Relaxed point defects in ScYAl (Pnma)

Each is one defect in a periodic cell, named by the atoms that it adds and removes. Nearby atoms may have rearranged, and its site needn't be the most stable one. Unless it was free, the lattice is the bulk crystal's, which may come from another functional.

One interstitial N atom (Al16NSc16Y16), relaxed in r2SCAN with the lattice free:
49
Lattice="6.2986 0 9.166 0.0175 0 -18.3442 -12.606 9.9329 -9.16" pbc="T T T"
Y -10.66 8.642 -22.232
Sc -6.211 6.192 -20.93
Al -4.344 3.691 -19.289
Al -10.673 8.667 -19.248
N -7.315 6.192 -19.115
Y -7.483 8.619 -19.04
Y -5.223 6.192 -17.781
Sc -3.308 3.732 -16.408
Sc -9.594 8.694 -16.384
Sc -6.432 8.7 -15.699
Al -4.994 6.192 -14.778
Al 1.284 1.219 -14.692
Y -1.877 6.192 -14.501
Y -4.362 3.741 -13.066
Y -10.689 8.659 -13.063
Al -1.255 3.694 -12.867
Al -7.569 8.671 -12.854
Sc 0.159 1.225 -11.837
Sc -6.156 6.192 -11.839
Sc 3.32 1.207 -11.165
Sc -2.933 6.192 -11.083
Al -4.375 3.717 -10.082
Al -10.661 8.692 -10.11
Y -1.184 3.765 -9.874
Y -7.504 8.686 -9.889
Y 1.217 1.239 -8.499
Y -5.154 6.192 -8.491
Al 4.406 1.222 -8.284
Al -1.995 6.192 -8.262
Sc -3.295 3.689 -7.218
Sc -9.625 8.651 -7.23
Sc -6.445 8.706 -6.555
Sc -0.134 3.683 -6.533
Al 1.275 1.231 -5.52
Al -5.021 6.192 -5.524
Y 4.382 1.226 -5.315
Y -1.883 6.192 -5.329
Y -4.39 3.724 -3.897
Al -1.27 3.712 -3.688
Al -7.571 8.689 -3.688
Sc 0.151 1.225 -2.665
Sc 3.311 1.244 -1.992
Sc -2.983 6.192 -2.008
Y -1.205 3.697 -0.723
Y 1.208 1.211 0.673
Al 4.398 1.229 0.888
Al -1.978 6.192 0.866
Sc -0.147 3.677 2.611
Y 4.373 1.224 3.857
